Relaxed structures from a DFT study of these cases:
- interstitial Ca in Al2Ca (Fd-3m)
- interstitial Al in Al2Ca (Fd-3m)
- Ca vacancy in Al2Ca (Fd-3m)
- Al vacancy in Al2Ca (Fd-3m)
- Ca on Al's site in Al2Ca (Fd-3m)
- Al on Ca's site in Al2Ca (Fd-3m)

They can include metastable forms and reference structures, such as a clean host or a free molecule. Learned potentials proposed many of the starting structures, and made any amorphous part.

A periodic cell (Al128Ca65), relaxed in r2SCAN:
193
Lattice="0 -15.9674 0 -15.9674 0 0 0 0 -15.9674" pbc="T T T"
Ca -7.988 -7.988 -15.963
Ca -0.002 -8.012 -15.962
Ca -8.012 -0.002 -15.962
Ca -11.995 -11.995 -15.949
Ca -14.474 -14.474 -15.415
Al -3.038 -14.984 -14.967
Al -11.111 -14.929 -14.953
Al -9.003 -12.98 -14.959
Al -1.067 -12.928 -14.992
Al -14.929 -11.111 -14.953
Al -6.996 -10.982 -14.964
Al -12.98 -9.003 -14.959
Al -5.001 -8.985 -14.968
Al -10.982 -6.996 -14.964
Al -3.002 -6.997 -14.969
Al -8.985 -5.001 -14.968
Al -1.014 -5.02 -14.965
Al -14.984 -3.038 -14.967
Al -6.997 -3.002 -14.969
Al -12.928 -1.067 -14.992
Al -5.02 -1.014 -14.965
Ca -6.005 -13.976 -13.97
Ca -9.975 -9.975 -13.956
Ca -2.011 -9.974 -13.979
Ca -13.976 -6.005 -13.97
Ca -5.994 -5.994 -13.97
Ca -9.974 -2.011 -13.979
Ca -2.051 -2.051 -13.928
Ca -13.821 -13.821 -13.097
Al -8.995 -14.967 -12.971
Al -0.945 -14.954 -13.015
Al -3.004 -12.978 -12.984
Al -4.993 -10.979 -12.975
Al -14.967 -8.995 -12.971
Al -6.985 -8.981 -12.972
Al -8.981 -6.985 -12.972
Al -1 -6.997 -12.972
Al -10.979 -4.993 -12.975
Al -3.003 -5.004 -12.967
Al -12.978 -3.004 -12.984
Al -5.004 -3.003 -12.967
Al -6.997 -1 -12.972
Al -14.954 -0.945 -13.015
Al -10.923 -12.924 -12.902
Al -12.924 -10.923 -12.902
Ca -7.968 -11.966 -11.96
Ca -11.966 -7.968 -11.96
Ca -3.996 -7.985 -11.976
Ca -7.985 -3.996 -11.976
Ca 0.001 -3.986 -11.981
Ca -3.986 0.001 -11.981
Ca -0.059 -11.924 -11.937
Ca -11.924 -0.059 -11.937
Al -6.981 -14.968 -10.977
Al -4.983 -12.977 -10.983
Al -3.005 -10.971 -10.977
Al -8.96 -8.96 -10.956
Al -1.005 -8.973 -10.976
Al -14.968 -6.981 -10.977
Al -6.98 -6.98 -10.977
Al -12.977 -4.983 -10.983
Al -4.995 -4.995 -10.979
Al -10.971 -3.005 -10.977
Al -2.999 -2.999 -10.97
Al -8.973 -1.005 -10.976
Al -1.003 -1.003 -10.959
Al -10.925 -10.925 -10.91
Al -15.045 -15.045 -10.768
Al -12.83 -12.83 -10.672
Ca -9.953 -13.967 -9.955
Ca -2.001 -13.972 -9.975
Ca -13.967 -9.953 -9.955
Ca -5.979 -9.976 -9.978
Ca -9.976 -5.979 -9.978
Ca -1.998 -5.988 -9.983
Ca -13.972 -2.001 -9.975
Ca -5.988 -1.998 -9.983
Al -4.988 -14.971 -8.984
Al -6.977 -12.972 -8.973
Al -8.946 -10.951 -8.956
Al -1.007 -10.968 -8.974
Al -2.998 -8.976 -8.985
Al -10.951 -8.946 -8.956
Al -12.972 -6.977 -8.973
Al -4.99 -6.983 -8.985
Al -14.971 -4.988 -8.984
Al -6.983 -4.99 -8.985
Al -8.976 -2.998 -8.985
Al -1.002 -3 -8.983
Al -10.968 -1.007 -8.974
Al -3 -1.002 -8.983
Al -12.953 -14.979 -8.944
Al -14.979 -12.953 -8.944
Ca -3.993 -11.974 -7.985
Ca -7.967 -7.967 -7.975
Ca -0.004 -7.973 -7.985
Ca -11.974 -3.993 -7.985
Ca -3.995 -3.995 -7.992
Ca -7.973 -0.004 -7.985
Ca -11.94 -11.94 -7.894
Ca -0.013 -0.013 -7.922
Al -10.953 -14.969 -6.984
Al -2.996 -14.973 -6.983
Al -8.961 -12.968 -6.982
Al -1.014 -12.975 -6.983
Al -14.969 -10.953 -6.984
Al -6.976 -10.97 -6.984
Al -12.968 -8.961 -6.982
Al -4.99 -8.977 -6.99
Al -10.97 -6.976 -6.984
Al -2.999 -6.981 -6.995
Al -8.977 -4.99 -6.99
Al -1.002 -4.987 -6.993
Al -14.973 -2.996 -6.983
Al -6.981 -2.999 -6.995
Al -12.975 -1.014 -6.983
Al -4.987 -1.002 -6.993
Ca -5.983 -13.974 -5.99
Ca -9.962 -9.962 -5.976
Ca -2.018 -9.959 -6.005
Ca -13.974 -5.983 -5.99
Ca -5.993 -5.993 -5.999
Ca -9.959 -2.018 -6.005
Ca -2.007 -2.007 -5.989
Ca -13.974 -13.974 -5.946
Al -8.958 -14.974 -4.999
Al -1 -14.97 -4.962
Al -10.949 -12.965 -4.994
Al -3.005 -12.977 -4.991
Al -4.995 -10.974 -4.993
Al -12.965 -10.949 -4.994
Al -14.974 -8.958 -4.999
Al -6.986 -8.981 -4.988
Al -8.981 -6.986 -4.988
Al -1.007 -6.977 -5
Al -10.974 -4.995 -4.993
Al -3.008 -4.998 -5.005
Al -12.977 -3.005 -4.991
Al -4.998 -3.008 -5.005
Al -14.97 -1 -4.962
Al -6.977 -1.007 -5
Ca -0.051 -11.913 -4.109
Ca -11.913 -0.051 -4.109
Ca -7.975 -11.969 -3.995
Ca -11.969 -7.975 -3.995
Ca -4.012 -7.974 -4.003
Ca -7.974 -4.012 -4.003
Ca -0.007 -3.997 -3.997
Ca -3.997 -0.007 -3.997
Al -6.979 -14.976 -3.001
Al -12.955 -12.955 -3.001
Al -4.995 -12.977 -2.996
Al -10.973 -10.973 -2.988
Al -3.028 -10.962 -3.017
Al -8.983 -8.983 -2.988
Al -1.028 -8.944 -3.023
Al -14.976 -6.979 -3.001
Al -6.992 -6.992 -2.996
Al -12.977 -4.995 -2.996
Al -5.005 -5.005 -3.007
Al -10.962 -3.028 -3.017
Al -3.025 -3.025 -3.015
Al -8.944 -1.028 -3.023
Al -1.035 -1.035 -3.014
Al -14.981 -14.981 -2.867
Ca -9.914 -13.957 -2.025
Ca -1.997 -13.977 -1.986
Ca -6 -9.979 -1.998
Ca -13.957 -9.914 -2.025
Ca -9.979 -6 -1.998
Ca -2.013 -6.004 -2.004
Ca -13.977 -1.997 -1.986
Ca -6.004 -2.013 -2.004
Al -12.637 -15.125 -1.368
Al -15.125 -12.637 -1.368
Al -5.009 -14.972 -1.001
Al -6.993 -12.977 -0.989
Al -8.986 -10.978 -0.988
Al -1.079 -10.913 -1.038
Al -10.978 -8.986 -0.988
Al -3.021 -8.966 -1.012
Al -12.977 -6.993 -0.989
Al -5.007 -6.985 -0.998
Al -14.972 -5.009 -1.001
Al -6.985 -5.007 -0.998
Al -1.059 -3.101 -1.034
Al -8.966 -3.021 -1.012
Al -10.913 -1.079 -1.038
Al -3.101 -1.059 -1.034
Ca -4.023 -11.97 -0.007
Ca -11.97 -4.023 -0.007
Ca -4.015 -4.015 0.001
Ca -0.355 -0.355 -0.042

A periodic cell (Al128Ca65), relaxed in r2SCAN:
193
Lattice="0 -15.9674 0 -15.9674 0 0 0 0 -15.9674" pbc="T T T"
Ca -7.963 -15.959 -15.965
Ca -3.994 -11.957 -15.957
Ca -15.959 -7.963 -15.965
Ca -7.974 -7.974 -15.965
Ca -11.957 -3.994 -15.957
Al -10.93 -14.952 -14.969
Al -2.857 -15.007 -14.982
Al -8.948 -12.954 -14.971
Al -6.971 -10.966 -14.966
Al -14.952 -10.93 -14.969
Al -4.983 -8.967 -14.967
Al -12.954 -8.948 -14.971
Al -10.966 -6.971 -14.966
Al -2.986 -6.972 -14.971
Al -8.967 -4.983 -14.967
Al -0.988 -4.965 -14.977
Al -6.972 -2.986 -14.971
Al -15.007 -2.857 -14.982
Al -4.965 -0.988 -14.977
Al -1.04 -12.902 -14.944
Al -12.902 -1.04 -14.944
Ca -15.46 -15.46 -14.519
Ca -5.956 -13.967 -13.973
Ca -9.953 -9.953 -13.968
Ca -1.998 -9.946 -13.96
Ca -13.967 -5.956 -13.973
Ca -5.98 -5.98 -13.972
Ca -9.946 -1.998 -13.96
Ca -1.973 -1.973 -13.987
Ca -13.612 -13.612 -13.926
Al -8.959 -14.964 -12.967
Al -5.002 -10.948 -12.956
Al -14.964 -8.959 -12.967
Al -6.983 -8.961 -12.97
Al -8.961 -6.983 -12.97
Al -0.991 -6.975 -12.978
Al -10.948 -5.002 -12.956
Al -2.99 -4.982 -12.98
Al -4.982 -2.99 -12.98
Al -6.975 -0.991 -12.978
Al -10.867 -12.909 -12.934
Al -3.055 -12.89 -12.931
Al -12.909 -10.867 -12.934
Al -12.89 -3.055 -12.931
Al -1.331 -14.811 -12.6
Al -14.811 -1.331 -12.6
Ca -11.972 -15.959 -11.982
Ca -15.959 -11.972 -11.982
Ca -7.964 -11.956 -11.964
Ca -11.956 -7.964 -11.964
Ca -3.989 -7.968 -11.97
Ca -7.968 -3.989 -11.97
Ca -0.011 -4.055 -11.943
Ca -4.055 -0.011 -11.943
Al -14.955 -14.955 -11.101
Al -6.989 -14.959 -10.967
Al -12.933 -12.933 -10.954
Al -10.943 -10.943 -10.953
Al -3.006 -10.94 -10.951
Al -8.963 -8.963 -10.961
Al -0.991 -8.973 -10.972
Al -14.959 -6.989 -10.967
Al -6.977 -6.977 -10.972
Al -4.985 -4.985 -10.98
Al -10.94 -3.006 -10.951
Al -2.995 -2.995 -10.98
Al -8.973 -0.991 -10.972
Al -1.013 -1.013 -10.966
Al -5.024 -12.94 -10.944
Al -12.94 -5.024 -10.944
Ca -9.971 -13.961 -9.971
Ca -13.961 -9.971 -9.971
Ca -5.994 -9.956 -9.965
Ca -9.956 -5.994 -9.965
Ca -1.999 -5.994 -9.973
Ca -5.994 -1.999 -9.973
Ca -2.055 -13.918 -9.86
Ca -13.918 -2.055 -9.86
Al -12.968 -14.965 -9.006
Al -5.01 -14.962 -8.969
Al -14.965 -12.968 -9.006
Al -6.991 -12.961 -8.968
Al -8.97 -10.961 -8.963
Al -0.991 -10.963 -8.977
Al -10.961 -8.97 -8.963
Al -2.994 -8.973 -8.975
Al -12.961 -6.991 -8.968
Al -4.987 -6.982 -8.98
Al -14.962 -5.01 -8.969
Al -6.982 -4.987 -8.98
Al -8.973 -2.994 -8.975
Al -1.003 -3.019 -8.974
Al -10.963 -0.991 -8.977
Al -3.019 -1.003 -8.974
Ca -15.962 -15.962 -8.022
Ca -7.985 -15.962 -7.978
Ca -11.962 -11.962 -7.979
Ca -4.009 -11.95 -7.963
Ca -15.962 -7.985 -7.978
Ca -7.975 -7.975 -7.969
Ca -11.95 -4.009 -7.963
Ca -4.007 -4.007 -7.992
Al -10.972 -14.962 -6.985
Al -3.015 -14.966 -6.984
Al -8.981 -12.966 -6.975
Al -0.993 -12.955 -6.985
Al -14.962 -10.972 -6.985
Al -6.987 -10.969 -6.973
Al -12.966 -8.981 -6.975
Al -4.991 -8.978 -6.978
Al -10.969 -6.987 -6.973
Al -2.998 -6.993 -6.984
Al -8.978 -4.991 -6.978
Al -1 -5.007 -6.985
Al -14.966 -3.015 -6.984
Al -6.993 -2.998 -6.984
Al -12.955 -0.993 -6.985
Al -5.007 -1 -6.985
Ca -2.028 -2.028 -6.073
Ca -13.955 -13.955 -6.045
Ca -5.996 -13.964 -5.983
Ca -9.973 -9.973 -5.976
Ca -1.994 -9.975 -5.983
Ca -13.964 -5.996 -5.983
Ca -6.001 -6.001 -5.993
Ca -9.975 -1.994 -5.983
Al -8.98 -14.964 -4.984
Al -1.015 -14.956 -5.025
Al -10.969 -12.966 -4.985
Al -3 -12.961 -4.994
Al -12.966 -10.969 -4.985
Al -4.992 -10.97 -4.983
Al -14.964 -8.98 -4.984
Al -6.985 -8.978 -4.982
Al -8.978 -6.985 -4.982
Al -0.996 -6.991 -4.994
Al -10.97 -4.992 -4.983
Al -3.018 -5.023 -5.012
Al -12.961 -3 -4.994
Al -5.023 -3.018 -5.012
Al -14.956 -1.015 -5.025
Al -6.991 -0.996 -4.994
Ca -11.967 -15.963 -3.993
Ca -15.963 -11.967 -3.993
Ca -7.98 -11.97 -3.985
Ca -11.97 -7.98 -3.985
Ca -3.992 -7.989 -3.99
Ca -7.989 -3.992 -3.99
Ca -0.001 -4.015 -4.013
Ca -4.015 -0.001 -4.013
Al -1.138 -1.138 -3.295
Al -14.891 -14.891 -3.2
Al -3.043 -3.043 -3.058
Al -6.987 -14.967 -2.991
Al -12.965 -12.965 -3.009
Al -4.995 -12.964 -2.992
Al -10.969 -10.969 -2.998
Al -2.997 -10.963 -2.991
Al -8.973 -8.973 -2.989
Al -0.991 -8.986 -2.985
Al -14.967 -6.987 -2.991
Al -6.988 -6.988 -2.991
Al -12.964 -4.995 -2.992
Al -5.008 -5.008 -3.012
Al -10.963 -2.997 -2.991
Al -8.986 -0.991 -2.985
Ca -9.982 -13.969 -1.987
Ca -2.044 -13.909 -2.031
Ca -13.969 -9.982 -1.987
Ca -5.983 -9.972 -1.991
Ca -9.972 -5.983 -1.991
Ca -2.002 -6 -2.008
Ca -13.909 -2.044 -2.031
Ca -6 -2.002 -2.008
Al -1.044 -3.045 -1.066
Al -3.045 -1.044 -1.066
Al -13.023 -14.981 -0.953
Al -4.973 -14.969 -0.997
Al -14.981 -13.023 -0.953
Al -6.971 -12.968 -0.996
Al -8.964 -10.966 -1.001
Al -0.991 -10.965 -0.983
Al -10.966 -8.964 -1.001
Al -2.989 -8.975 -0.993
Al -12.968 -6.971 -0.996
Al -4.988 -6.983 -0.996
Al -14.969 -4.973 -0.997
Al -6.983 -4.988 -0.996
Al -8.975 -2.989 -0.993
Al -10.965 -0.991 -0.983
Ca -0.148 -0.148 -0.869
Ca -11.917 -11.917 -0.041
Ca -3.993 -3.993 -0.012

A periodic cell (Al128Ca65), relaxed in r2SCAN:
193
Lattice="0 -15.9674 0 -15.9674 0 0 0 0 -15.9674" pbc="T T T"
Ca -7.945 -7.962 -15.956
Ca -11.957 -3.963 -15.96
Ca -7.982 -0.009 -15.955
Ca -4.083 -12.019 -15.915
Ca -12.021 -11.902 -15.909
Ca -0.08 -0.139 -15.887
Al -13.008 -9.004 -15.1
Al -9 -12.966 -14.963
Al -6.996 -10.972 -14.955
Al -4.999 -8.981 -14.956
Al -2.993 -6.997 -14.965
Al -10.942 -6.946 -14.966
Al -8.968 -4.98 -14.964
Al -0.993 -5.02 -14.974
Al -14.97 -3.024 -14.957
Al -6.987 -3.004 -14.962
Al -12.981 -1.012 -14.96
Al -5.003 -1.016 -14.953
Al -10.961 -14.976 -14.948
Al -3.054 -15.023 -14.92
Al -1.101 -13.068 -14.867
Al -15.141 -11.097 -14.628
Ca -9.983 -9.963 -13.973
Ca -13.973 -6.001 -13.984
Ca -5.983 -5.984 -13.966
Ca -9.969 -1.999 -13.962
Ca -13.986 -14.016 -13.916
Ca -6.018 -13.989 -13.948
Ca -2.063 -9.983 -13.904
Ca -2.023 -2.034 -13.944
Al -8.988 -14.973 -12.964
Al -10.987 -12.972 -12.967
Al -12.982 -10.973 -12.964
Al -5.016 -10.981 -12.952
Al -14.983 -8.976 -12.97
Al -6.987 -8.978 -12.968
Al -8.973 -6.972 -12.969
Al -1.003 -6.997 -12.975
Al -10.967 -4.98 -12.975
Al -2.995 -5.004 -12.973
Al -12.977 -3.007 -12.964
Al -4.995 -3.009 -12.971
Al -6.994 -1.005 -12.968
Al -1.048 -15.023 -12.914
Al -3.06 -13.018 -12.908
Al -14.978 -1.027 -12.947
Ca -7.996 -11.974 -11.972
Ca -11.978 -7.978 -12.005
Ca -4.003 -7.98 -11.964
Ca -7.974 -3.986 -11.971
Ca 0 -4.008 -11.975
Ca -11.978 -0.007 -11.966
Ca -0.053 -12.019 -11.885
Ca -4.029 -0.034 -11.938
Al -14.98 -14.989 -10.959
Al -7.003 -14.972 -10.968
Al -12.982 -12.98 -10.97
Al -5.009 -12.986 -10.958
Al -10.979 -10.973 -10.992
Al -3.015 -10.981 -10.952
Al -8.98 -8.975 -10.991
Al -1.012 -8.981 -10.968
Al -14.971 -6.988 -10.993
Al -6.982 -6.984 -10.98
Al -12.972 -4.989 -10.994
Al -4.989 -4.994 -10.978
Al -10.977 -2.987 -10.982
Al -2.996 -3.009 -10.972
Al -8.985 -0.999 -10.976
Al -1.014 -1.016 -10.964
Ca -9.98 -13.971 -9.983
Ca -13.972 -9.973 -10.004
Ca -5.99 -9.981 -9.977
Ca -9.97 -5.973 -10.004
Ca -2.001 -5.984 -9.985
Ca -13.975 -2 -9.98
Ca -5.988 -1.998 -9.979
Ca -2.02 -13.989 -9.949
Al -12.976 -14.974 -8.989
Al -5 -14.972 -8.965
Al -14.981 -12.975 -8.976
Al -6.987 -12.976 -8.98
Al -8.968 -10.972 -8.997
Al -1.013 -10.972 -8.972
Al -10.961 -8.965 -9.024
Al -2.999 -8.978 -8.981
Al -12.969 -6.965 -9.02
Al -4.988 -6.984 -8.986
Al -14.967 -4.98 -8.99
Al -6.972 -4.978 -8.995
Al -8.971 -2.983 -8.997
Al -1.005 -3.004 -8.981
Al -10.976 -0.997 -8.99
Al -3 -1.005 -8.973
Ca -11.965 -11.971 -8.024
Ca -3.995 -11.974 -7.972
Ca -7.957 -7.964 -8.01
Ca -0.012 -7.962 -8.022
Ca -11.966 -3.975 -8.005
Ca -3.997 -3.986 -7.993
Ca -7.976 -0.006 -7.991
Ca -0.013 -0.009 -7.985
Al -10.93 -6.933 -7.071
Al -10.964 -14.986 -7.005
Al -3.003 -14.973 -6.979
Al -8.979 -12.965 -6.988
Al -1.004 -12.966 -6.968
Al -15 -10.962 -7.014
Al -6.97 -10.972 -7
Al -4.976 -8.975 -6.987
Al -12.939 -8.938 -7.043
Al -2.998 -6.972 -6.994
Al -8.951 -4.962 -7.016
Al -1.003 -4.98 -7
Al -14.968 -2.995 -7.006
Al -6.971 -2.983 -6.997
Al -12.97 -0.993 -6.992
Al -4.991 -0.999 -6.983
Ca -13.996 -13.983 -6.06
Ca -9.912 -9.934 -6.055
Ca -5.985 -13.971 -5.988
Ca -1.994 -9.963 -5.984
Ca -13.962 -5.959 -6.019
Ca -5.963 -5.973 -5.997
Ca -9.963 -1.985 -6.005
Ca -2.006 -1.999 -5.999
Al -12.896 -10.875 -5.192
Al -10.903 -12.944 -5.064
Al -15.016 -8.909 -5.117
Al -8.963 -14.986 -5.003
Al -1.02 -14.976 -5.007
Al -3.001 -12.972 -4.981
Al -4.975 -10.973 -4.988
Al -6.943 -8.965 -5.007
Al -8.897 -6.933 -5.037
Al -1.002 -6.946 -5.026
Al -2.992 -4.98 -5
Al -10.93 -4.922 -5.037
Al -12.967 -2.98 -5.012
Al -4.986 -2.987 -4.99
Al -14.982 -1.011 -5.019
Al -6.977 -0.997 -4.991
Ca -11.749 -7.777 -4.218
Ca -7.943 -11.971 -4.003
Ca -3.962 -7.978 -3.99
Ca -7.962 -3.975 -4.001
Ca -0.008 -3.963 -4.01
Ca -11.96 -0.043 -4.008
Ca -4.002 -0.007 -3.989
Ca -0.058 -11.902 -3.946
Al -10.775 -10.875 -3.071
Al -15.018 -6.842 -3.058
Al -15.058 -15.067 -2.979
Al -6.978 -14.974 -2.992
Al -4.997 -12.98 -2.985
Al -3.004 -10.973 -2.986
Al -0.867 -9.004 -2.959
Al -8.925 -8.938 -3.029
Al -6.947 -6.965 -2.999
Al -12.941 -4.967 -3.026
Al -4.973 -4.989 -2.995
Al -10.955 -2.98 -3
Al -3.003 -3.007 -2.99
Al -8.975 -0.993 -2.997
Al -1.008 -1.012 -2.986
Ca -13.058 -12.803 -2.909
Ca -13.381 -9.284 -2.587
Ca -9.907 -13.983 -1.972
Ca -2.052 -14.016 -1.981
Ca -5.963 -9.973 -1.996
Ca -9.949 -5.959 -2.006
Ca -1.983 -6.001 -1.994
Ca -13.969 -2.012 -1.999
Ca -5.987 -2 -1.992
Al -14.835 -10.927 -1.132
Al -5.009 -14.989 -0.987
Al -6.992 -12.975 -0.986
Al -8.953 -10.962 -0.967
Al -2.997 -8.976 -0.985
Al -10.85 -8.909 -0.952
Al -4.975 -6.988 -0.996
Al -14.971 -4.984 -0.997
Al -6.978 -4.98 -1.001
Al -8.962 -2.995 -1
Al -1.011 -3.024 -0.997
Al -10.949 -1.011 -0.985
Al -3.02 -1.027 -0.99
Al -12.989 -15.067 -0.909
Al -12.91 -6.842 -0.95
Al -15.178 -13.371 -0.789
Al -1.339 -11.097 -0.826
Ca -15.924 -8.082 -0.043
Ca -3.993 -4.008 0

A periodic cell (Al129Ca64), relaxed in r2SCAN:
193
Lattice="0 -15.9674 0 -15.9674 0 0 0 0 -15.9674" pbc="T T T"
Ca -0.003 -8.002 -15.964
Ca -4.022 -4.022 -15.956
Ca -8.002 -0.003 -15.964
Ca -0.616 -0.616 -15.351
Al -10.978 -14.963 -14.973
Al -0.951 -13.131 -15.016
Al -8.972 -12.964 -14.977
Al -14.963 -10.978 -14.973
Al -6.978 -10.979 -14.971
Al -12.964 -8.972 -14.977
Al -4.987 -8.999 -14.967
Al -10.979 -6.978 -14.971
Al -3.008 -7.016 -14.964
Al -8.999 -4.987 -14.967
Al -7.016 -3.008 -14.964
Al -13.131 -0.951 -15.016
Al -3.116 -14.95 -14.913
Al -1.029 -5.03 -14.939
Al -14.95 -3.116 -14.913
Al -5.03 -1.029 -14.939
Ca -14.014 -14.014 -14.063
Ca -6.019 -13.971 -13.958
Ca -9.971 -9.971 -13.975
Ca -1.994 -10.011 -13.974
Ca -13.971 -6.019 -13.958
Ca -6.006 -6.006 -13.962
Ca -10.011 -1.994 -13.974
Ca -2.208 -2.208 -13.759
Al -8.999 -14.971 -12.977
Al -10.982 -12.971 -12.99
Al -12.971 -10.982 -12.99
Al -4.994 -10.982 -12.968
Al -14.971 -8.999 -12.977
Al -6.988 -8.985 -12.977
Al -8.985 -6.988 -12.977
Al -1.003 -7.016 -12.959
Al -10.982 -4.994 -12.968
Al -7.016 -1.003 -12.959
Al -1.055 -14.95 -12.851
Al -3.021 -12.985 -12.946
Al -3.037 -5.064 -12.93
Al -12.985 -3.021 -12.946
Al -5.064 -3.037 -12.93
Al -14.95 -1.055 -12.851
Ca -7.987 -11.974 -11.976
Ca -0.001 -11.998 -11.995
Ca -11.974 -7.987 -11.976
Ca -4 -8.005 -11.967
Ca -8.005 -4 -11.967
Ca -11.998 -0.001 -11.995
Ca -0.011 -4.022 -11.946
Ca -4.022 -0.011 -11.946
Al -14.973 -14.973 -10.966
Al -6.994 -14.975 -10.968
Al -12.979 -12.979 -11.008
Al -4.998 -12.975 -10.97
Al -10.977 -10.977 -10.994
Al -3 -10.982 -10.974
Al -8.982 -8.982 -10.985
Al -1.001 -8.999 -10.981
Al -14.975 -6.994 -10.968
Al -6.998 -6.998 -10.969
Al -12.975 -4.998 -10.97
Al -5.017 -5.017 -10.951
Al -10.982 -3 -10.974
Al -8.999 -1.001 -10.981
Al -3.037 -3.037 -10.904
Al -1.029 -1.029 -10.937
Ca -9.981 -13.971 -9.996
Ca -13.971 -9.981 -9.996
Ca -5.991 -9.977 -9.977
Ca -9.977 -5.991 -9.977
Ca -2.005 -6.006 -9.961
Ca -6.006 -2.005 -9.961
Ca -2.009 -13.971 -9.949
Ca -13.971 -2.009 -9.949
Al -12.968 -14.967 -9.003
Al -5 -14.975 -8.974
Al -14.967 -12.968 -9.003
Al -6.977 -12.968 -8.99
Al -8.974 -10.976 -8.998
Al -0.996 -10.979 -8.989
Al -10.976 -8.974 -8.998
Al -2.991 -8.985 -8.979
Al -12.968 -6.977 -8.99
Al -4.999 -6.998 -8.97
Al -14.975 -5 -8.974
Al -6.998 -4.999 -8.97
Al -8.985 -2.991 -8.979
Al -1.003 -3.008 -8.951
Al -10.979 -0.996 -8.989
Al -3.008 -1.003 -8.951
Ca -7.98 -15.963 -7.987
Ca -11.955 -11.955 -8.018
Ca -3.991 -11.974 -7.98
Ca -15.963 -7.98 -7.987
Ca -7.982 -7.982 -7.985
Ca -11.974 -3.991 -7.98
Ca -4 -4 -7.963
Ca -0.003 -0.003 -7.965
Al -10.957 -14.961 -7.012
Al -2.99 -14.971 -6.968
Al -8.962 -12.959 -7.005
Al -0.991 -12.964 -6.995
Al -14.961 -10.957 -7.012
Al -6.97 -10.976 -6.993
Al -12.959 -8.962 -7.005
Al -4.982 -8.982 -6.986
Al -10.976 -6.97 -6.993
Al -2.991 -6.988 -6.982
Al -8.982 -4.982 -6.986
Al -1.001 -4.987 -6.968
Al -14.971 -2.99 -6.968
Al -6.988 -2.991 -6.982
Al -12.964 -0.991 -6.995
Al -4.987 -1.001 -6.968
Ca -13.921 -13.921 -6.088
Ca -5.971 -13.971 -5.987
Ca -1.992 -9.971 -5.997
Ca -9.944 -9.944 -6.023
Ca -13.971 -5.971 -5.987
Ca -5.991 -5.991 -5.991
Ca -9.971 -1.992 -5.997
Ca -1.994 -1.994 -5.956
Al -8.956 -14.961 -5.01
Al -0.995 -14.963 -4.989
Al -2.977 -12.971 -4.986
Al -10.92 -12.93 -5.047
Al -4.973 -10.977 -4.99
Al -12.93 -10.92 -5.047
Al -14.961 -8.956 -5.01
Al -6.97 -8.974 -4.992
Al -8.974 -6.97 -4.992
Al -0.996 -6.978 -4.989
Al -10.977 -4.973 -4.99
Al -3 -4.994 -4.986
Al -12.971 -2.977 -4.986
Al -4.994 -3 -4.986
Al -14.963 -0.995 -4.989
Al -6.978 -0.996 -4.989
Ca -11.924 -15.95 -4.044
Ca -7.949 -11.955 -4.013
Ca -15.95 -11.924 -4.044
Ca -3.991 -7.987 -3.993
Ca -11.955 -7.949 -4.013
Ca -7.987 -3.991 -3.993
Ca -0.001 -3.972 -3.97
Ca -3.972 -0.001 -3.97
Al -14.813 -14.813 -3.345
Al -12.872 -12.872 -3.096
Al -6.964 -14.967 -2.999
Al -4.959 -12.979 -2.988
Al -2.977 -10.982 -2.996
Al -10.92 -10.92 -3.038
Al -8.962 -8.962 -3.008
Al -0.991 -8.972 -3.004
Al -14.967 -6.964 -2.999
Al -6.977 -6.977 -3
Al -12.979 -4.959 -2.988
Al -4.998 -4.998 -2.993
Al -10.982 -2.977 -2.996
Al -3.021 -3.021 -2.982
Al -8.972 -0.991 -3.004
Al -0.951 -0.951 -2.836
Ca -1.905 -14.014 -1.953
Ca -9.879 -13.921 -2.047
Ca -5.971 -9.981 -1.996
Ca -13.921 -9.879 -2.047
Ca -9.981 -5.971 -1.996
Ca -2.009 -6.019 -1.996
Ca -6.019 -2.009 -1.996
Ca -14.014 -1.905 -1.953
Al -12.623 -14.813 -1.154
Al -14.813 -12.623 -1.154
Al -5.001 -14.973 -0.994
Al -6.964 -12.968 -1.001
Al -8.956 -10.957 -1.007
Al -0.995 -10.978 -1.005
Al -10.957 -8.956 -1.007
Al -2.99 -8.999 -0.997
Al -12.968 -6.964 -1.001
Al -5 -6.994 -0.992
Al -14.973 -5.001 -0.994
Al -6.994 -5 -0.992
Al -1.055 -3.116 -1.017
Al -8.999 -2.99 -0.997
Al -3.116 -1.055 -1.017
Al -10.978 -0.995 -1.005
Al -15.078 -15.078 -0.889
Ca -3.972 -11.998 0.001
Ca -11.924 -11.924 -0.017
Ca -7.98 -7.98 -0.004
Ca -11.998 -3.972 0.001
